Relaxed surfaces of AgIn6Rh5 (Pmmm)

Miller indices refer to the conventional cell with roughly a = 3.2 Å, b = 4.5 Å, c = 13.7 Å. A slab's termination, or an adsorbate's site, needn't be the most stable one. Unless it was free, the lattice is the bulk crystal's, which may come from another functional.

A (010) slab (3 Ag, 18 In and 15 Rh atoms), relaxed in r2SCAN+rVV10 with the first 12 atoms held:
36
Lattice="3.1682 0 0 0 13.8095 0 0 0 25.8478" pbc="T T F"
Ag 0 0 11.779
In 1.584 2.43 11.779
Rh 0 4.695 11.779
In 1.584 6.905 11.779
Rh 0 9.115 11.779
In 1.584 11.379 11.779
In 1.584 0 14.069
Rh 0 2.326 14.069
In 1.584 4.619 14.069
Rh 0 6.905 14.069
In 1.584 9.191 14.069
Rh 0 11.483 14.069
Ag 0 0 6.744
In 1.584 2.495 7.08
In 1.584 6.905 7.08
In 1.584 11.314 7.08
Rh 0 4.696 7.4
Rh 0 9.114 7.4
In 1.584 0 9.245
In 1.584 4.603 9.528
Rh 0 6.905 9.531
In 1.584 9.207 9.528
Rh 0 2.24 9.575
Rh 0 11.569 9.575
In 1.584 2.432 16.33
Rh 0 4.671 16.315
In 1.584 6.905 16.335
Rh 0 9.138 16.315
In 1.584 11.378 16.33
Ag 0 0 16.511
Rh 0 2.271 18.464
Rh 0 6.905 18.471
Rh 0 11.538 18.464
In 1.584 4.612 18.751
In 1.584 9.197 18.751
In 1.584 0 19.061

A (113) slab (5 Ag, 30 In and 25 Rh atoms), relaxed in r2SCAN+rVV10:
60
Lattice="5.5683 0 0 -0.1604 15.868 0 0 0 23.5965" pbc="T T F"
Ag -0.109 12.144 7.021
In 2.692 12.149 6.975
In 4.805 1.515 7.124
In 2.97 4.099 7.103
In 4.725 9.227 7.061
In 0.962 14.861 7.12
In 1.131 6.754 7.163
Rh 2.038 1.539 7.431
Rh 0.179 4.131 7.449
Rh 3.922 6.645 7.419
Rh 3.736 14.704 7.425
Rh 1.947 9.459 7.508
In 0.879 10.838 9.449
Ag 3.661 10.859 9.449
In 2.951 0.199 9.537
Rh 2.1 5.378 9.544
In 2.993 7.997 9.499
Rh 0.165 0.237 9.555
In 1.122 2.815 9.551
Rh 3.905 2.813 9.562
In 4.87 5.448 9.584
Rh 1.838 13.438 9.603
In 4.663 13.52 9.557
Rh 0.229 8.113 9.699
Rh -0.028 12.095 11.742
Rh 2.043 1.517 11.798
In 4.827 1.517 11.798
Rh 0.214 4.076 11.787
In 3.01 4.121 11.796
In 1.167 6.657 11.763
Ag 1.963 9.451 11.798
In 4.747 9.451 11.798
In 2.759 12.246 11.834
In 0.916 14.782 11.8
Rh 3.712 14.827 11.81
Rh 3.954 6.808 11.854
Rh 3.697 10.79 13.898
Rh 0.181 0.222 14.034
In 2.964 0.219 14.046
Rh 3.921 2.798 14.042
In 4.831 5.382 14.04
Rh 2.088 5.465 13.994
In 4.624 13.455 14.013
In 1.136 2.836 14.059
Ag 0.265 8.043 14.148
In 3.047 8.064 14.148
In 0.934 10.906 14.098
Rh 1.826 13.525 14.053
Rh 1.979 9.444 16.089
Rh 3.747 14.772 16.148
Rh 2.049 1.495 16.166
Rh 0.191 4.199 16.172
Rh 0.004 12.257 16.177
In 2.795 12.149 16.434
In 4.849 1.519 16.473
In 2.964 4.042 16.476
In 4.769 9.676 16.535
In 0.956 14.804 16.494
In 1.234 6.754 16.622
Ag 4.035 6.758 16.575
